Relaxed surfaces of Al7Fe6 (R-3m)

Miller indices refer to the conventional cell with roughly a = 12.5 Å, c = 7.7 Å. A slab's termination, or an adsorbate's site, needn't be the most stable one. Unless it was free, the lattice is the bulk crystal's, which may come from another functional.

A (11-20) slab (56 Al and 48 Fe atoms), relaxed in r2SCAN:
104
Lattice="8.8191 0 0 -0.0306 12.4828 0 0 0 25.196" pbc="T T F"
Al 3.372 2.419 7.121
Al 1.023 3.822 7.121
Al 7.766 8.66 7.121
Al 5.417 10.064 7.121
Al 1.49 0.258 7.17
Al 2.904 5.984 7.17
Al 5.884 6.499 7.17
Al 7.299 12.225 7.17
Fe 5.927 1.975 7.383
Fe 7.287 4.266 7.383
Fe 1.502 8.217 7.383
Fe 2.862 10.508 7.383
Al 4.41 0 7.996
Fe 8.278 2.048 7.995
Fe 4.936 4.193 7.995
Al -0.015 6.241 7.996
Fe 3.853 8.29 7.995
Fe 0.511 10.435 7.995
Al 0 0 9.382
Al 1.711 1.943 9.422
Al 2.683 4.299 9.422
Al 4.394 6.241 9.382
Al 6.105 8.184 9.422
Al 7.078 10.54 9.422
Fe 6.396 0.656 9.466
Fe 4.243 2.166 9.543
Al 6.607 3.121 9.539
Fe 0.151 4.075 9.543
Fe 6.817 5.585 9.466
Fe 1.971 6.897 9.466
Fe 8.638 8.408 9.543
Al 2.182 9.362 9.539
Fe 4.545 10.317 9.543
Fe 2.393 11.827 9.466
Fe 8.375 2.023 10.841
Fe 4.839 4.219 10.841
Fe 3.95 8.264 10.841
Fe 0.414 10.46 10.841
Al 4.41 0 10.926
Al -0.015 6.241 10.926
Al 1.381 0.257 11.639
Fe 5.929 1.896 11.65
Fe 7.285 4.345 11.65
Al 3.013 5.984 11.639
Al 5.775 6.499 11.639
Fe 1.504 8.138 11.65
Fe 2.86 10.586 11.65
Al 7.408 12.225 11.639
Al 3.393 2.418 11.91
Al 1.002 3.824 11.91
Al 7.787 8.659 11.91
Al 5.396 10.065 11.91
Al 7.802 2.418 13.286
Al 5.411 3.824 13.286
Al 3.377 8.659 13.286
Al 0.986 10.065 13.286
Fe 1.519 1.896 13.546
Fe 2.875 4.345 13.546
Fe 5.914 8.138 13.546
Fe 7.269 10.586 13.546
Al 5.79 0.257 13.557
Al 7.423 5.984 13.557
Al 1.365 6.499 13.557
Al 2.998 12.225 13.557
Al 0 0 14.27
Al 4.394 6.241 14.27
Fe 3.965 2.023 14.355
Fe 0.429 4.219 14.355
Fe 8.36 8.264 14.355
Fe 4.823 10.46 14.355
Fe 1.986 0.656 15.73
Fe 8.653 2.166 15.653
Al 2.197 3.121 15.657
Fe 4.56 4.075 15.653
Fe 2.408 5.585 15.73
Fe 6.381 6.897 15.73
Fe 4.228 8.408 15.653
Al 6.591 9.362 15.657
Fe 0.136 10.317 15.653
Fe 6.802 11.827 15.73
Al 4.41 0 15.814
Al 6.12 1.943 15.774
Al 7.093 4.299 15.774
Al -0.015 6.241 15.814
Al 1.696 8.184 15.774
Al 2.668 10.54 15.774
Al 0 0 17.2
Fe 3.868 2.048 17.201
Fe 0.526 4.193 17.201
Al 4.394 6.241 17.2
Fe 8.262 8.29 17.201
Fe 4.92 10.435 17.201
Fe 1.517 1.975 17.813
Fe 2.877 4.266 17.813
Fe 5.911 8.217 17.813
Fe 7.271 10.508 17.813
Al 5.899 0.258 18.026
Al 7.314 5.984 18.026
Al 1.475 6.499 18.026
Al 2.889 12.225 18.026
Al 7.781 2.419 18.075
Al 5.432 3.822 18.075
Al 3.356 8.66 18.075
Al 1.007 10.064 18.075

A (10-11) slab (56 Al and 48 Fe atoms), relaxed in r2SCAN with the first 36 atoms held:
104
Lattice="8.8191 0 0 0 12.4612 0 0 0 25.3802" pbc="T T F"
Fe 2.364 0 10.747
Fe 6.774 6.231 10.747
Al 7.417 2.189 11.157
Al 3.007 4.042 11.157
Al 3.007 8.42 11.157
Al 7.417 10.272 11.157
Al 8.788 0 11.408
Al 4.379 1.405 11.408
Al 8.788 4.825 11.408
Al 4.379 6.231 11.408
Al 8.788 7.636 11.408
Al 4.379 11.056 11.408
Al 1.341 2.189 11.659
Al 5.75 4.042 11.659
Al 5.75 8.42 11.659
Al 1.341 10.272 11.659
Fe 6.394 0 12.069
Fe 1.984 6.231 12.069
Fe 5.906 2.166 13.311
Fe 1.497 4.065 13.311
Fe 1.497 8.397 13.311
Fe 5.906 10.295 13.311
Al 1.691 0 13.35
Fe 8.317 1.361 13.432
Fe 3.907 4.87 13.432
Al 6.101 6.231 13.35
Fe 3.907 7.591 13.432
Fe 8.317 11.1 13.432
Fe 4.186 0 13.576
Fe 8.595 6.231 13.576
Al 3.379 2.413 13.825
Al 7.788 3.818 13.825
Al 7.788 8.643 13.825
Al 3.379 10.049 13.825
Al 6.576 0 14.529
Al 2.167 6.231 14.529
Al 6.099 0 7.042
Al 1.69 6.231 7.042
Fe 3.949 1.388 7.231
Fe 8.359 4.842 7.231
Fe 8.359 7.619 7.231
Fe 3.949 11.073 7.231
Fe 1.506 2.176 7.266
Fe 5.916 4.054 7.266
Fe 5.916 8.407 7.266
Fe 1.506 10.285 7.266
Al 7.755 2.352 7.427
Al 3.346 3.879 7.427
Al 3.346 8.582 7.427
Al 7.755 10.11 7.427
Fe 8.673 0 7.45
Fe 4.263 6.231 7.45
Al 2.198 0 8.222
Al 6.607 6.231 8.222
Al 5.433 2.351 9.049
Al 1.023 3.88 9.049
Al 1.023 8.582 9.049
Al 5.433 10.11 9.049
Fe 4.54 0 9.264
Fe 0.131 6.231 9.264
Fe 0.42 1.395 9.363
Fe 4.83 4.836 9.363
Fe 4.83 7.626 9.363
Fe 0.42 11.066 9.363
Al 7.033 0 9.474
Fe 2.894 2.172 9.456
Fe 7.303 4.059 9.456
Al 2.624 6.231 9.474
Fe 7.303 8.402 9.456
Fe 2.894 10.29 9.456
Al 0.952 2.398 15.269
Al 5.361 3.832 15.269
Al 5.361 8.629 15.269
Al 0.952 10.063 15.269
Fe 0.13 0 15.565
Fe 4.842 1.346 15.613
Fe 0.433 4.885 15.613
Fe 4.54 6.231 15.565
Fe 0.433 7.576 15.613
Fe 4.842 11.116 15.613
Al 2.717 0 15.658
Fe 7.229 2.146 15.697
Fe 2.819 4.085 15.697
Al 7.126 6.231 15.658
Fe 2.819 8.376 15.697
Fe 7.229 10.316 15.697
Fe 6.646 0 17.022
Fe 2.236 6.231 17.022
Al 3.036 2.141 17.301
Al 7.445 4.089 17.301
Al 7.445 8.372 17.301
Al 3.036 10.32 17.301
Al 8.658 1.521 17.72
Al 4.248 4.71 17.72
Al 4.248 7.751 17.72
Al 8.658 10.941 17.72
Al 5.729 2.235 17.817
Al 1.32 3.996 17.817
Al 1.32 8.466 17.817
Al 5.729 10.226 17.817
Fe 1.803 0 17.916
Fe 6.213 6.231 17.916
Al 4.34 0 17.993
Al 8.75 6.231 17.993

A (02-21) slab (56 Al and 48 Fe atoms, net moment 2.2 μB), relaxed in r2SCAN with the first 52 atoms held:
104
Lattice="8.8191 0 0 0.0153 8.8191 0 0 0 31.4005" pbc="T T F"
Al 6.131 3.027 11.48
Al 3.038 6.126 11.48
Fe 8.626 2.867 11.639
Fe 2.882 8.621 11.639
Al 5.781 5.771 11.834
Fe 0.457 0.456 12.124
Al 2.197 2.193 12.312
Fe 3.938 3.931 12.5
Al 7.448 7.435 12.791
Fe 4.588 1.519 12.985
Fe 1.527 4.585 12.985
Al 7.082 1.359 13.145
Al 1.371 7.08 13.145
Al 7.819 4.396 13.522
Al 4.41 7.811 13.522
Fe 2.379 0.452 14.05
Fe 0.457 2.378 14.05
Fe 5.937 5.926 14.329
Al 5.395 3.4 14.517
Al 3.409 5.389 14.517
Al 8.819 8.804 14.517
Fe 2.867 2.862 14.705
Fe 8.347 6.41 14.984
Fe 6.425 8.336 14.984
Al 4.394 0.978 15.511
Al 0.985 4.393 15.511
Al 7.432 1.709 15.889
Al 1.722 7.429 15.889
Fe 7.277 4.203 16.049
Fe 4.216 7.269 16.049
Al 1.356 1.354 16.243
Fe 4.866 4.858 16.534
Al 6.607 6.595 16.722
Fe 8.347 8.333 16.91
Al 3.023 3.018 17.2
Fe 5.921 0.168 17.395
Fe 0.178 5.921 17.395
Al 5.766 2.663 17.554
Al 2.673 5.761 17.554
Al 8.804 3.394 17.932
Al 3.409 8.798 17.932
Fe 6.789 4.854 18.46
Fe 4.866 6.78 18.46
Fe 1.512 1.509 18.738
Al 7.803 0.972 18.926
Al 4.394 4.387 18.926
Al 0.985 7.802 18.926
Fe 7.277 7.264 19.115
Fe 3.922 1.993 19.393
Fe 2 3.919 19.393
Al 8.804 5.379 19.921
Al 5.395 8.794 19.921
Al 7.516 1.671 7.234
Al 1.684 7.513 7.234
Al 1.26 1.257 7.403
Fe 7.277 4.242 7.369
Fe 4.254 7.27 7.369
Al 6.68 6.669 7.646
Fe 4.903 4.894 7.767
Fe 8.37 8.355 8.116
Al 2.96 2.955 8.307
Fe 5.986 0.086 8.611
Fe 0.097 5.986 8.611
Al 5.63 2.598 8.658
Al 2.608 5.626 8.658
Al 3.433 0.105 9.037
Al 0.111 3.433 9.037
Fe 6.795 4.862 9.596
Fe 4.873 6.786 9.596
Fe 1.514 1.511 9.985
Al 7.79 1.021 10.104
Al 4.38 4.372 10.115
Al 1.035 7.788 10.104
Fe 7.283 7.27 10.273
Fe 3.932 1.988 10.574
Fe 1.994 3.928 10.574
Al 8.793 5.38 11.131
Al 5.395 8.784 11.131
Al 6.141 2.963 20.326
Al 2.973 6.136 20.326
Fe 8.621 2.819 20.483
Fe 2.833 8.616 20.483
Al 5.797 5.787 20.635
Fe 0.421 0.42 21.022
Al 2.158 2.154 21.081
Fe 3.894 3.887 21.268
Al 7.491 7.478 21.636
Fe 4.522 1.5 21.737
Fe 1.508 4.52 21.737
Al 7.068 1.396 22.253
Al 1.409 7.065 22.253
Al 7.806 4.309 22.416
Al 4.322 7.799 22.416
Fe 2.331 0.564 22.946
Fe 0.568 2.33 22.946
Fe 5.939 5.929 23.044
Al 5.386 3.453 23.29
Al 3.462 5.38 23.29
Fe 2.889 2.884 23.446
Al 0.026 0.026 23.762
Fe 8.191 6.366 23.815
Fe 6.38 8.18 23.815
Al 4.521 1.063 24.237
Al 1.071 4.519 24.237
